Relaxed crystal structures

Sn3S5 (P63/mmc), relaxed in r2SCAN+rVV10:
{"group": "P6_3/mmc", "cell": {"a": 4.183, "c": 25.236}, "sites": [["Sn", "2c", "1/3", "2/3", 0.25], ["Sn", "4e", 0, 0, 0.0878], ["S", "2d", "1/3", "2/3", 0.75], ["S", "4f", "1/3", "2/3", 0.1429], ["S", "4f", "1/3", "2/3", 0.5394]]}

Sn3S5 (P21/m), relaxed in r2SCAN+rVV10:
{"group": "P2_1/m", "cell": {"a": 6.389, "b": 3.682, "c": 16.783, "beta": 98.11}, "sites": [["Sn", "2e", 0.9476, 0.75, 0.0894], ["Sn", "2e", 0.8403, 0.25, 0.2682], ["Sn", "2e", 0.699, 0.75, 0.445], ["S", "2e", 0.7572, 0.25, -0.0009], ["S", "2e", 0.1373, 0.25, 0.1805], ["S", "2e", 0.6524, 0.75, 0.1776], ["S", "2e", 0.0189, 0.75, 0.3624], ["S", "2e", 0.5316, 0.25, 0.35]]}

Sn3S5 (P-1), relaxed in r2SCAN+rVV10:
{"group": "P-1", "cell": {"a": 6.408, "b": 9.913, "c": 9.126, "alpha": 47.51, "beta": 110.67, "gamma": 108.84}, "sites": [["Sn", "2i", 0.1977, 0.3997, -0.0002], ["Sn", "2i", 0.401, 0.8028, 0.0022], ["Sn", "2i", 0.0894, 0.7693, 0.4085], ["S", "2i", 0.424, 0.8652, 0.2353], ["S", "2i", 0.5718, 0.2702, 0.2155], ["S", "2i", 0.7605, 0.6432, 0.2336], ["S", "2i", 0.9779, 0.093, 0.2277], ["S", "2i", 0.1823, 0.4759, 0.2185]]}

Sn3S5 (Pnma), relaxed in r2SCAN+rVV10:
{"group": "Pnma", "cell": {"a": 8.85, "b": 3.687, "c": 24.26}, "sites": [["Sn", "4c", 0.132, 0.75, 0.0454], ["Sn", "4c", 0.4085, 0.25, 0.1315], ["Sn", "4c", 0.7012, 0.75, 0.2118], ["S", "4c", 0.933, 0.25, 0.0597], ["S", "4c", 0.3286, 0.25, 0.0299], ["S", "4c", 0.2063, 0.75, 0.1497], ["S", "4c", 0.5975, 0.75, 0.1094], ["S", "4c", 0.4999, 0.25, 0.2312]]}

Sn3S5 (Pm), relaxed in r2SCAN+rVV10:
{"group": "Pm", "cell": {"a": 12.688, "b": 3.728, "c": 23.944, "beta": 86.35}, "sites": [["Sn", "1a", 0, 0, 0], ["Sn", "1b", 0.25, 0.5, -0.0001], ["Sn", "1a", 0.4998, 0, 0.0001], ["Sn", "1b", 0.7498, 0.5, 0.0001], ["Sn", "1a", -0.0281, 0, 0.2446], ["Sn", "1b", 0.2218, 0.5, 0.2441], ["Sn", "1a", 0.4702, 0, 0.251], ["Sn", "1b", 0.7205, 0.5, 0.2515], ["Sn", "1a", 0.0292, 0, 0.749], ["Sn", "1b", 0.2792, 0.5, 0.7494], ["Sn", "1a", 0.5287, 0, 0.7556], ["Sn", "1b", 0.7786, 0.5, 0.7551], ["Sn", "1a", -0.0337, 0, 0.5557], ["Sn", "1a", 0.2899, 0, 0.5622], ["Sn", "1a", 0.634, 0, 0.5716], ["Sn", "1b", 0.1522, 0.5, 0.4288], ["Sn", "1b", 0.4809, 0.5, 0.4418], ["Sn", "1b", 0.8034, 0.5, 0.4393], ["S", "1a", -0.0511, 0, 0.4477], ["S", "1a", 0.293, 0, 0.451], ["S", "1a", 0.6202, 0, 0.4642], ["S", "1b", 0.1121, 0.5, 0.5361], ["S", "1b", 0.4367, 0.5, 0.5497], ["S", "1b", 0.7811, 0.5, 0.5509], ["S", "1a", 0.1596, 0, 0.0607], ["S", "1b", 0.4095, 0.5, 0.0608], ["S", "1a", 0.6592, 0, 0.0609], ["S", "1b", 0.9092, 0.5, 0.0609], ["S", "1a", 0.1314, 0, 0.3054], ["S", "1b", 0.3747, 0.5, 0.3102], ["S", "1a", 0.6302, 0, 0.3135], ["S", "1b", 0.8864, 0.5, 0.3083], ["S", "1a", 0.1888, 0, 0.8096], ["S", "1b", 0.4343, 0.5, 0.8139], ["S", "1a", 0.6886, 0, 0.8162], ["S", "1b", 0.9428, 0.5, 0.8116], ["S", "1a", 0.8406, 0, 0.9393], ["S", "1b", 0.0905, 0.5, 0.9392], ["S", "1a", 0.3403, 0, 0.9392], ["S", "1b", 0.5903, 0.5, 0.9393], ["S", "1a", 0.8068, 0, 0.1887], ["S", "1b", 0.0616, 0.5, 0.1835], ["S", "1a", 0.3159, 0, 0.1858], ["S", "1b", 0.5611, 0.5, 0.1909], ["S", "1a", 0.8641, 0, 0.6916], ["S", "1b", 0.1197, 0.5, 0.6871], ["S", "1a", 0.3745, 0, 0.69], ["S", "1b", 0.6189, 0.5, 0.6943]]}

Sn3S5 (P21/m), relaxed in r2SCAN+rVV10:
{"group": "P2_1/m", "cell": {"a": 8.847, "b": 3.706, "c": 46.602, "beta": 89.32}, "sites": [["Sn", "2e", 0.1307, 0.25, 0.0228], ["Sn", "2e", 0.3911, 0.75, 0.0687], ["Sn", "2e", 0.6435, 0.25, 0.1164], ["Sn", "2e", 0.9046, 0.75, 0.1633], ["Sn", "2e", 0.1852, 0.25, 0.2059], ["Sn", "2e", 0.4832, 0.75, 0.246], ["Sn", "2e", 0.6717, 0.25, 0.3293], ["Sn", "2e", 0.9963, 0.75, 0.295], ["Sn", "2e", 0.3467, 0.75, 0.363], ["Sn", "2e", 0.0235, 0.25, 0.3982], ["Sn", "2e", 0.8389, 0.75, 0.4835], ["Sn", "2e", 0.5204, 0.25, 0.4482], ["S", "2e", 0.9305, 0.75, 0.0307], ["S", "2e", 0.1902, 0.25, 0.0763], ["S", "2e", 0.4429, 0.75, 0.1227], ["S", "2e", 0.7048, 0.25, 0.1713], ["S", "2e", -0.015, 0.75, 0.2169], ["S", "2e", 0.2821, 0.25, 0.2573], ["S", "2e", 0.3314, 0.75, 0.0151], ["S", "2e", 0.5918, 0.25, 0.0622], ["S", "2e", 0.8426, 0.75, 0.1096], ["S", "2e", 0.1001, 0.25, 0.1537], ["S", "2e", 0.3728, 0.75, 0.1936], ["S", "2e", 0.4843, 0.75, 0.3139], ["S", "2e", 0.8479, 0.75, 0.3463], ["S", "2e", 0.8003, 0.25, 0.2809], ["S", "2e", 0.533, 0.25, 0.3787], ["S", "2e", 0.1696, 0.25, 0.3463], ["S", "2e", 0.2209, 0.75, 0.4117], ["S", "2e", 0.0265, 0.25, 0.4675], ["S", "2e", 0.6603, 0.25, 0.5003], ["S", "2e", 0.7195, 0.75, 0.4348]]}

Sn3S5 (Cmcm), relaxed in r2SCAN+rVV10:
{"group": "Cmcm", "cell": {"a": 3.69, "b": 12.535, "c": 15.729}, "sites": [["Sn", "4c", 0, 0.0692, 0.25], ["Sn", "8f", 0, 0.1915, 0.5962], ["S", "4c", 0, 0.7245, 0.25], ["S", "8f", 0, 0.166, 0.0691], ["S", "8f", 0, 0.4386, 0.1224]]}

Sn3S5 (Cc), relaxed in r2SCAN+rVV10:
{"group": "Cc", "cell": {"a": 11.781, "b": 7.437, "c": 11.179, "beta": 64.08}, "sites": [["Sn", "4a", 0.095, 0.2118, 0.059], ["Sn", "4a", 0.949, 0.8796, 0.9672], ["Sn", "4a", 0.1514, 0.5736, 0.2307], ["S", "4a", -0.045, 0.3206, 0.29], ["S", "4a", 0.1358, 0.8958, 0.0096], ["S", "4a", 0.9233, 0.2009, 0.9773], ["S", "4a", 0.1824, 0.4851, 0.9415], ["S", "4a", 0.7737, 0.7463, 0.1531]]}

Sn3S5 (C2/m), relaxed in r2SCAN+rVV10:
{"group": "C2/m", "cell": {"a": 15.653, "b": 3.707, "c": 14.462, "beta": 111.94}, "sites": [["Sn", "4i", 0.2155, 0, 0.0893], ["Sn", "4i", 0.6464, 0, 0.2681], ["Sn", "4i", 0.09, 0, 0.4631], ["S", "4i", 0.643, 0, 0.9594], ["S", "4i", 0.7878, 0, 0.2187], ["S", "4i", 0.0738, 0, 0.1393], ["S", "4i", 0.2247, 0, 0.3957], ["S", "4i", 0.515, 0, 0.3313]]}

Sn3S5 (C2/m), relaxed in r2SCAN+rVV10:
{"group": "C2/m", "cell": {"a": 13.347, "b": 3.667, "c": 17.326, "beta": 105.32}, "sites": [["Sn", "4i", 0.2247, 0, 0.0845], ["Sn", "4i", 0.6636, 0, 0.2498], ["Sn", "4i", 0.0984, 0, 0.4194], ["S", "4i", 0.8522, 0, 0.0689], ["S", "4i", 0.5951, 0, 0.0972], ["S", "4i", 0.295, 0, 0.2393], ["S", "4i", 0.0355, 0, 0.2615], ["S", "4i", 0.7298, 0, 0.4048]]}

Sn3S5 (P21/m), relaxed in r2SCAN+rVV10:
{"group": "P2_1/m", "cell": {"a": 8.793, "b": 3.698, "c": 23.735, "beta": 89.58}, "sites": [["Sn", "2e", 0.124, 0.25, 0.0483], ["Sn", "2e", 0.3887, 0.75, 0.1397], ["Sn", "2e", 0.672, 0.25, 0.2232], ["Sn", "2e", 0.9727, 0.75, 0.3021], ["Sn", "2e", 0.1614, 0.25, 0.4657], ["Sn", "2e", 0.4877, 0.75, 0.3987], ["S", "2e", 0.9222, 0.75, 0.0588], ["S", "2e", 0.1878, 0.25, 0.1558], ["S", "2e", 0.4709, 0.75, 0.2449], ["S", "2e", 0.7704, 0.25, 0.3242], ["S", "2e", 0.3247, 0.75, 0.0345], ["S", "2e", 0.5851, 0.25, 0.1206], ["S", "2e", 0.8607, 0.75, 0.1992], ["S", "2e", 0.9718, 0.75, 0.4364], ["S", "2e", 0.3396, 0.75, 0.4992], ["S", "2e", 0.2901, 0.25, 0.3707]]}
